Relaxed structures: Pbcn CaB2O4(001) on Fm-3m CaSe(100)

3 cells of CaB2O4(001) on 9 of CaSe(100), with [1-10] along [011]; the film is strained by +4.8% and +0.9% in the plane and −2.7% along its normal. The learned potential PET-MAD placed the film on the substrate, for up to three pairs of terminations. DFT then relaxed up to 6 Å on each side of the interface, with the rest of the substrate held and the rest of the film rigid, and the same atoms of each slab alone.

The interface (72 B, 99 Ca, 144 O and 63 Se atoms), relaxed in r2SCAN+rVV10:
378
Lattice="-12.5591 0 0 -4.1864 -12.5591 0 0 0 50.4" pbc="T T F"
Se -14.652 -10.467 6.921
Se -10.466 -10.467 6.921
Se -6.279 -10.467 6.921
Se -10.466 -6.28 6.921
Se -6.279 -6.28 6.921
Se -2.093 -6.28 6.921
Se -10.466 -2.094 6.921
Se -6.279 -2.094 6.921
Se -2.093 -2.094 6.921
Ca -12.559 -8.374 7.033
Ca -8.372 -8.374 7.033
Ca -4.186 -8.374 7.033
Ca -12.558 -4.187 7.033
Ca -8.372 -4.187 7.033
Ca -4.186 -4.187 7.033
Ca -8.372 -0.001 7.033
Ca -4.186 -0.001 7.033
Ca 0.001 -0.001 7.033
Ca -14.652 -10.466 9.887
Ca -10.466 -10.466 9.887
Ca -6.279 -10.466 9.887
Se -12.561 -8.373 9.928
Se -8.374 -8.373 9.928
Se -4.188 -8.373 9.928
Ca -10.466 -6.28 9.887
Ca -6.279 -6.28 9.887
Ca -2.093 -6.28 9.887
Se -12.561 -4.187 9.928
Se -8.374 -4.187 9.928
Se -4.188 -4.187 9.928
Ca -10.466 -2.093 9.887
Ca -6.279 -2.093 9.887
Ca -2.093 -2.093 9.887
Se -8.374 -0.001 9.928
Se -4.188 -0.001 9.928
Se -0.002 -0.001 9.928
Se -14.652 -10.466 12.866
Se -10.466 -10.466 12.866
Se -6.279 -10.466 12.866
Ca -12.559 -8.373 12.866
Ca -8.373 -8.373 12.866
Ca -4.186 -8.373 12.866
Se -10.466 -6.279 12.866
Se -6.279 -6.279 12.866
Se -2.093 -6.279 12.866
Ca -12.559 -4.186 12.866
Ca -8.373 -4.186 12.866
Ca -4.186 -4.186 12.866
Se -10.466 -2.093 12.866
Se -6.279 -2.093 12.866
Se -2.093 -2.093 12.866
Ca -8.373 0 12.866
Ca -4.186 0 12.866
Ca 0 0 12.866
Ca -14.652 -10.466 15.826
Ca -10.466 -10.466 15.826
Ca -6.279 -10.466 15.826
Se -12.559 -8.373 15.826
Se -8.373 -8.373 15.826
Se -4.186 -8.373 15.826
Ca -10.466 -6.279 15.826
Ca -6.279 -6.279 15.826
Ca -2.093 -6.279 15.826
Se -12.559 -4.186 15.826
Se -8.373 -4.186 15.826
Se -4.186 -4.186 15.826
Ca -10.466 -2.093 15.826
Ca -6.279 -2.093 15.826
Ca -2.093 -2.093 15.826
Se -8.373 0 15.826
Se -4.186 0 15.826
Se 0 0 15.826
Se -14.652 -10.466 18.786
Se -10.466 -10.466 18.786
Se -6.279 -10.466 18.786
Ca -12.559 -8.373 18.786
Ca -8.373 -8.373 18.786
Ca -4.186 -8.373 18.786
Se -10.466 -6.279 18.786
Se -6.279 -6.279 18.786
Se -2.093 -6.279 18.786
Ca -12.559 -4.186 18.786
Ca -8.373 -4.186 18.786
Ca -4.186 -4.186 18.786
Se -10.466 -2.093 18.786
Se -6.279 -2.093 18.786
Se -2.093 -2.093 18.786
Ca -8.373 0 18.786
Ca -4.186 0 18.786
Ca 0 0 18.786
Se -12.518 -12.544 21.729
Ca -10.437 -10.446 21.747
Se -12.572 -8.377 21.722
Se -4.213 -8.359 21.72
Ca -10.461 -6.264 21.675
Ca -2.1 -6.282 21.739
Se -12.6 -4.192 21.727
Se -8.336 -4.179 21.709
Ca -10.462 -2.094 21.693
Ca -6.277 -2.094 21.748
Se -4.154 -0.021 21.742
Se -4.199 -12.554 21.77
Ca -14.653 -10.489 21.761
Ca -6.277 -10.467 21.794
Se -8.349 -8.366 21.769
Ca -6.316 -6.269 21.779
Se -4.184 -4.185 21.784
Ca -2.052 -2.095 21.78
Se -10.499 -6.208 24.481
Se -10.416 -2.115 24.495
Ca -8.284 -12.544 24.596
Ca -4.268 -8.388 24.552
Ca -12.552 -8.318 24.615
Se -10.361 -10.466 24.685
Se -14.662 -10.418 24.712
Ca -12.614 -4.243 24.71
Ca -4.199 -4.195 24.674
Ca -8.395 -4.118 24.677
Ca -8.244 -0.023 24.672
Ca -8.494 -8.297 24.792
Se -2.233 -6.331 24.753
Se -6.168 -2.104 24.784
Ca -12.41 -0.053 24.8
Se -6.263 -10.459 24.888
Se -6.345 -6.254 25.002
Se -2.053 -2.098 24.991
O -11.705 -12.433 26.946
O -9.565 -7.99 27.033
O -12.767 -4.974 26.963
O -8.633 -3.758 27.001
O -11.649 -0.476 27.029
O -12.005 -7.872 27.082
B -10.712 -7.314 27.16
B -11.503 -4.889 27.346
B -9.732 -3.044 27.293
B -12.561 -11.541 27.405
B -10.367 -0.539 27.379
B -12.797 -8.988 27.48
O -10.997 -3.579 27.517
O -13.906 -11.848 27.637
O -12.122 -10.208 27.603
O -14.085 -8.784 27.603
O -10.638 -5.962 27.594
O -9.581 -1.669 27.587
Ca -14.448 -6.373 27.815
Ca -6.935 -1.958 27.795
Ca -9.606 -10.308 27.889
Ca -8.181 -6.029 27.887
Ca -15.79 -10.328 27.972
Ca -13.198 -2.001 27.963
O -7.447 -11.811 28.324
O -4.622 -3.461 28.252
O -4.484 -5.854 28.395
O -5.791 -10.056 28.477
O -6.104 -7.648 28.488
B -5.262 -4.698 28.501
B -3.314 -3.041 28.503
O -3.085 -1.641 28.466
B -3.898 -0.503 28.515
B -6.113 -11.437 28.56
B -6.647 -8.955 28.634
B -4.775 -7.233 28.575
O -2.256 -3.822 28.729
O -5.22 -0.474 28.691
O -5.125 -12.279 28.844
O -3.733 -8.037 28.774
O -6.558 -4.646 28.797
O -7.936 -9.05 28.915
O -13.448 -6.59 29.905
O -7.798 -1.525 29.922
O -10.566 -9.933 29.951
O -9.142 -5.697 29.967
O -12.126 -2.412 29.976
O -14.92 -10.765 30.066
B -13.858 -11.561 30.22
B -11.876 -9.913 30.187
B -12.403 -7.377 30.166
B -10.458 -5.71 30.159
B -11.058 -3.194 30.159
B -9.11 -1.522 30.152
O -12.526 -11.159 30.342
O -12.664 -8.763 30.326
O -11.078 -6.977 30.318
O -11.294 -4.59 30.287
O -9.736 -2.782 30.303
O -9.921 -0.392 30.331
Ca -15.221 -8.454 30.843
Ca -13.807 -4.311 30.804
Ca -6.151 -0.094 30.849
Ca -8.921 -8.471 30.893
Ca -7.516 -4.252 30.888
Ca -12.447 -0.073 30.873
O -3.647 -0.397 31.436
O -6.246 -11.16 31.498
O -6.442 -8.763 31.526
O -4.835 -6.986 31.468
O -5.016 -4.591 31.471
O -3.44 -2.793 31.451
B -7.574 -11.566 31.59
B -5.623 -9.896 31.623
B -6.167 -7.374 31.608
B -4.203 -5.727 31.579
B -4.764 -3.198 31.579
B -2.823 -1.525 31.575
O -5.822 -2.406 31.747
O -8.63 -10.777 31.77
O -4.31 -9.893 31.804
O -7.207 -6.562 31.775
O -2.885 -5.742 31.755
O -1.517 -1.515 31.798
O -11.32 -12.219 32.929
O -14.242 -8.871 32.91
O -9.925 -8.033 32.929
O -12.847 -4.685 32.91
O -8.53 -3.846 32.929
O -11.452 -0.499 32.91
B -12.366 -11.412 33.097
B -12.927 -8.885 33.093
B -10.971 -7.225 33.097
B -11.531 -4.698 33.093
B -9.575 -3.039 33.097
B -10.136 -0.512 33.093
O -13.697 -11.808 33.217
O -12.11 -10.019 33.202
O -12.302 -7.621 33.217
O -10.714 -5.833 33.202
O -10.907 -3.435 33.217
O -9.319 -1.646 33.202
Ca -15.877 -10.365 33.834
Ca -9.596 -10.36 33.821
Ca -14.482 -6.179 33.834
Ca -8.2 -6.174 33.821
Ca -13.086 -1.993 33.834
Ca -6.805 -1.987 33.821
O -7.418 -11.802 34.437
O -5.834 -10.019 34.448
O -6.022 -7.616 34.437
O -4.439 -5.833 34.448
O -4.627 -3.429 34.437
O -3.043 -1.646 34.448
B -6.085 -11.414 34.557
B -6.645 -8.88 34.559
B -4.689 -7.227 34.557
B -5.25 -4.694 34.559
B -3.294 -3.041 34.557
B -3.854 -0.507 34.559
O -5.043 -12.226 34.727
O -7.959 -8.866 34.747
O -3.648 -8.04 34.727
O -6.564 -4.68 34.747
O -2.252 -3.853 34.727
O -5.168 -0.494 34.747
O -14.906 -10.798 35.898
O -10.588 -9.958 35.876
O -13.511 -6.612 35.898
O -9.192 -5.772 35.876
O -12.115 -2.426 35.898
O -7.797 -1.585 35.876
B -13.855 -11.599 36.067
B -11.902 -9.941 36.062
B -12.459 -7.413 36.067
B -10.507 -5.755 36.062
B -11.064 -3.227 36.067
B -9.112 -1.569 36.062
O -12.522 -11.207 36.187
O -12.716 -8.804 36.173
O -11.126 -7.021 36.187
O -11.321 -4.618 36.173
O -9.731 -2.835 36.187
O -9.925 -0.432 36.173
Ca -15.233 -8.466 36.792
Ca -8.951 -8.463 36.802
Ca -13.837 -4.28 36.792
Ca -7.555 -4.276 36.802
Ca -12.442 -0.094 36.792
Ca -6.16 -0.09 36.802
O -6.251 -11.213 37.407
O -6.434 -8.814 37.422
O -4.855 -7.027 37.407
O -5.039 -4.628 37.422
O -3.46 -2.84 37.407
O -3.643 -0.442 37.422
B -7.583 -11.605 37.527
B -5.622 -9.951 37.528
B -6.187 -7.419 37.527
B -4.226 -5.765 37.528
B -4.792 -3.232 37.527
B -2.831 -1.578 37.528
O -8.624 -10.792 37.695
O -4.308 -9.964 37.714
O -7.229 -6.605 37.695
O -2.912 -5.778 37.714
O -5.833 -2.419 37.695
O -1.517 -1.592 37.714
O -14.242 -8.871 38.848
O -12.847 -4.685 38.848
O -11.452 -0.499 38.848
O -11.32 -12.219 38.867
O -9.925 -8.033 38.867
O -8.53 -3.846 38.867
B -12.371 -11.418 39.022
B -12.927 -8.891 39.02
B -10.976 -7.231 39.022
B -11.531 -4.705 39.02
B -9.581 -3.045 39.022
B -10.136 -0.518 39.02
O -13.696 -11.818 39.139
O -12.116 -10.027 39.115
O -12.3 -7.632 39.139
O -10.72 -5.84 39.115
O -10.905 -3.445 39.139
O -9.325 -1.654 39.115
Ca -15.854 -10.381 39.777
Ca -9.649 -10.356 39.764
Ca -14.459 -6.195 39.777
Ca -8.253 -6.17 39.764
Ca -13.063 -2.009 39.777
Ca -6.858 -1.983 39.764
O -7.411 -11.848 40.342
O -5.829 -10.054 40.35
O -6.016 -7.662 40.342
O -4.433 -5.868 40.35
O -4.621 -3.475 40.342
O -3.038 -1.681 40.35
B -6.088 -11.441 40.465
B -6.64 -8.922 40.465
B -4.692 -7.255 40.465
B -5.245 -4.735 40.465
B -3.297 -3.068 40.465
B -3.849 -0.549 40.465
O -5.035 -12.235 40.652
O -7.955 -8.924 40.664
O -3.639 -8.049 40.652
O -6.559 -4.737 40.664
O -2.244 -3.862 40.652
O -5.164 -0.551 40.664
O -14.779 -10.672 41.787
O -10.648 -9.734 41.761
O -13.384 -6.486 41.787
O -9.253 -5.548 41.761
O -11.988 -2.299 41.787
O -7.857 -1.362 41.761
B -13.795 -11.473 42.177
B -11.906 -9.79 42.175
B -12.4 -7.286 42.177
B -10.511 -5.604 42.175
B -11.004 -3.1 42.177
B -9.115 -1.418 42.175
O -12.482 -11.061 42.423
O -12.707 -8.657 42.424
O -11.086 -6.874 42.423
O -11.312 -4.471 42.424
O -9.691 -2.688 42.423
O -9.916 -0.284 42.424
Ca -8.815 -8.687 42.736
Ca -15.346 -8.453 42.708
Ca -7.42 -4.5 42.736
Ca -13.95 -4.266 42.708
Ca -6.024 -0.314 42.736
Ca -12.555 -0.08 42.708
B -7.611 -11.743 43.418
O -6.268 -11.351 43.415
O -8.685 -10.97 43.357
B -5.611 -10.088 43.444
O -4.294 -10.107 43.427
O -6.452 -8.962 43.426
B -6.215 -7.557 43.418
O -4.873 -7.165 43.415
O -7.289 -6.784 43.357
B -4.216 -5.901 43.444
O -2.899 -5.92 43.427
O -5.057 -4.776 43.426
B -4.82 -3.371 43.418
O -3.477 -2.978 43.415
O -5.894 -2.598 43.357
B -2.82 -1.715 43.444
O -1.503 -1.734 43.427
O -3.661 -0.59 43.426

The strained slab of Pbcn CaB2O4(001) alone (72 B, 36 Ca and 144 O atoms), relaxed in r2SCAN+rVV10:
252
Lattice="-12.5591 0 0 -4.1864 -12.5591 0 0 0 30.24" pbc="T T F"
O -13.684 -11.65 7.034
B -12.343 -11.256 7.022
O -12.104 -9.851 7.021
O -14.262 -8.709 6.993
B -12.945 -8.728 6.998
O -12.288 -7.463 7.034
B -10.947 -7.07 7.022
O -10.709 -5.665 7.021
O -12.866 -4.523 6.993
B -11.55 -4.542 6.998
O -10.893 -3.277 7.034
B -9.552 -2.884 7.022
O -9.313 -1.479 7.021
B -10.154 -0.355 6.998
O -11.471 -0.337 6.993
O -11.267 -12.028 7.059
O -9.871 -7.842 7.059
O -8.476 -3.655 7.059
Ca -15.761 -10.369 7.726
Ca -9.75 -10.116 7.687
Ca -14.365 -6.182 7.726
Ca -8.354 -5.93 7.687
Ca -12.97 -1.996 7.727
Ca -6.959 -1.743 7.687
O -7.468 -11.969 8.01
O -5.844 -10.186 8.014
O -6.072 -7.782 8.01
O -4.449 -5.999 8.014
O -4.677 -3.596 8.011
O -3.053 -1.813 8.014
B -6.156 -11.558 8.262
B -6.649 -9.053 8.259
B -4.76 -7.371 8.261
B -5.253 -4.867 8.259
B -3.364 -3.184 8.262
B -3.858 -0.68 8.259
O -5.175 -12.358 8.659
O -7.907 -9.111 8.67
O -3.779 -8.172 8.659
O -6.512 -4.925 8.671
O -2.383 -3.985 8.659
O -5.117 -0.738 8.67
O -14.914 -10.769 9.781
O -10.598 -9.89 9.757
O -13.518 -6.583 9.781
O -9.203 -5.703 9.757
O -12.123 -2.397 9.781
O -7.807 -1.517 9.757
B -13.858 -11.561 9.975
B -11.911 -9.893 9.973
B -12.463 -7.374 9.975
B -10.515 -5.707 9.973
B -11.067 -3.188 9.975
B -9.12 -1.52 9.973
O -12.534 -11.152 10.098
O -12.723 -8.761 10.09
O -11.139 -6.966 10.098
O -11.327 -4.575 10.09
O -9.743 -2.78 10.098
O -9.932 -0.389 10.09
Ca -8.894 -8.48 10.68
Ca -15.257 -8.448 10.671
Ca -13.862 -4.261 10.671
Ca -7.499 -4.294 10.68
Ca -12.466 -0.075 10.671
Ca -6.103 -0.107 10.68
O -6.243 -11.175 11.3
O -6.432 -8.781 11.314
O -4.847 -6.988 11.3
O -5.037 -4.594 11.314
O -3.452 -2.802 11.3
O -3.641 -0.408 11.314
B -7.57 -11.576 11.411
B -5.617 -9.913 11.421
B -6.174 -7.389 11.411
B -4.222 -5.727 11.421
B -4.779 -3.203 11.411
B -2.826 -1.541 11.421
O -8.627 -10.781 11.564
O -4.303 -9.922 11.605
O -7.232 -6.594 11.564
O -2.907 -5.736 11.605
O -5.836 -2.408 11.564
O -1.512 -1.55 11.605
O -11.318 -12.229 12.738
O -14.24 -8.881 12.719
O -9.922 -8.042 12.738
O -12.845 -4.695 12.719
O -8.527 -3.856 12.738
O -11.449 -0.508 12.719
B -12.364 -11.421 12.907
B -12.924 -8.894 12.903
B -10.968 -7.235 12.907
B -11.529 -4.708 12.903
B -9.573 -3.049 12.907
B -10.133 -0.522 12.903
O -13.695 -11.818 13.026
O -12.107 -10.029 13.011
O -12.3 -7.631 13.026
O -10.712 -5.842 13.011
O -10.904 -3.445 13.026
O -9.316 -1.656 13.011
Ca -15.875 -10.375 13.644
Ca -9.593 -10.37 13.631
Ca -14.479 -6.189 13.644
Ca -8.198 -6.183 13.631
Ca -13.084 -2.002 13.644
Ca -6.802 -1.997 13.631
O -7.415 -11.812 14.247
O -6.02 -7.625 14.247
O -4.624 -3.439 14.247
O -5.832 -10.029 14.257
O -4.436 -5.842 14.257
O -3.041 -1.656 14.257
B -6.082 -11.423 14.367
B -6.643 -8.89 14.368
B -4.687 -7.237 14.367
B -5.247 -4.704 14.368
B -3.292 -3.051 14.367
B -3.852 -0.517 14.368
O -5.04 -12.236 14.536
O -3.645 -8.049 14.536
O -2.25 -3.863 14.536
O -7.957 -8.876 14.557
O -6.561 -4.69 14.557
O -5.166 -0.503 14.557
O -14.904 -10.808 15.708
O -10.585 -9.968 15.686
O -13.508 -6.622 15.708
O -9.19 -5.781 15.686
O -12.113 -2.436 15.708
O -7.794 -1.595 15.686
B -13.852 -11.609 15.877
B -11.9 -9.951 15.872
B -12.457 -7.423 15.877
B -10.505 -5.765 15.872
B -11.061 -3.236 15.877
B -9.109 -1.578 15.872
O -12.519 -11.217 15.996
O -12.714 -8.814 15.983
O -11.124 -7.031 15.996
O -11.318 -4.628 15.983
O -9.728 -2.845 15.996
O -9.923 -0.441 15.983
Ca -15.23 -8.476 16.602
Ca -8.948 -8.472 16.612
Ca -13.835 -4.29 16.602
Ca -7.553 -4.286 16.612
Ca -12.439 -0.103 16.602
Ca -6.157 -0.1 16.612
O -6.248 -11.223 17.217
O -6.432 -8.824 17.231
O -4.853 -7.036 17.217
O -5.036 -4.638 17.231
O -3.457 -2.85 17.217
O -3.641 -0.451 17.231
B -7.58 -11.615 17.337
B -5.619 -9.961 17.338
B -6.185 -7.429 17.337
B -4.224 -5.774 17.338
B -4.789 -3.242 17.337
B -2.828 -1.588 17.338
O -8.622 -10.801 17.504
O -4.305 -9.974 17.523
O -7.226 -6.615 17.504
O -2.91 -5.788 17.523
O -5.831 -2.429 17.504
O -1.514 -1.601 17.523
O -11.318 -12.229 18.676
O -14.24 -8.881 18.657
O -9.922 -8.042 18.676
O -12.845 -4.695 18.657
O -8.527 -3.856 18.676
O -11.449 -0.508 18.657
B -12.369 -11.427 18.832
B -12.924 -8.901 18.83
B -10.973 -7.241 18.832
B -11.529 -4.714 18.83
B -9.578 -3.054 18.832
B -10.133 -0.528 18.83
O -13.693 -11.828 18.948
O -12.113 -10.037 18.924
O -12.298 -7.641 18.948
O -10.718 -5.85 18.924
O -10.902 -3.455 18.948
O -9.322 -1.664 18.924
Ca -15.852 -10.391 19.586
Ca -9.646 -10.366 19.574
Ca -14.456 -6.205 19.586
Ca -8.251 -6.179 19.574
Ca -13.061 -2.018 19.586
Ca -6.855 -1.993 19.574
O -7.409 -11.858 20.152
O -5.826 -10.064 20.159
O -6.014 -7.672 20.152
O -4.431 -5.877 20.159
O -4.618 -3.485 20.152
O -3.035 -1.691 20.159
B -6.085 -11.451 20.274
B -6.637 -8.931 20.274
B -4.69 -7.265 20.274
B -5.242 -4.745 20.274
B -3.294 -3.078 20.274
B -3.847 -0.559 20.274
O -5.032 -12.245 20.462
O -7.952 -8.933 20.474
O -3.637 -8.058 20.462
O -6.557 -4.747 20.474
O -2.241 -3.872 20.462
O -5.161 -0.56 20.474
O -14.777 -10.682 21.597
O -10.646 -9.744 21.571
O -13.381 -6.495 21.597
O -9.25 -5.558 21.571
O -11.986 -2.309 21.597
O -7.855 -1.371 21.571
B -13.793 -11.482 21.987
B -11.903 -9.8 21.984
B -12.397 -7.296 21.987
B -10.508 -5.614 21.984
B -11.002 -3.11 21.987
B -9.113 -1.427 21.984
O -12.479 -11.07 22.233
O -12.705 -8.667 22.233
O -11.084 -6.884 22.233
O -11.309 -4.48 22.233
O -9.688 -2.697 22.233
O -9.914 -0.294 22.233
Ca -8.813 -8.696 22.546
Ca -15.343 -8.462 22.517
Ca -7.417 -4.51 22.546
Ca -13.948 -4.276 22.517
Ca -6.022 -0.324 22.546
Ca -12.553 -0.09 22.517
B -7.608 -11.753 23.228
O -6.266 -11.361 23.225
O -8.682 -10.98 23.167
O -4.292 -10.116 23.236
O -6.45 -8.972 23.235
B -6.213 -7.567 23.228
O -4.87 -7.174 23.225
O -7.287 -6.794 23.167
O -2.896 -5.93 23.236
O -5.054 -4.786 23.235
B -4.817 -3.38 23.228
O -3.475 -2.988 23.225
O -5.891 -2.607 23.167
O -1.501 -1.744 23.236
O -3.659 -0.599 23.235
B -5.609 -10.097 23.253
B -4.213 -5.911 23.253
B -2.818 -1.724 23.253
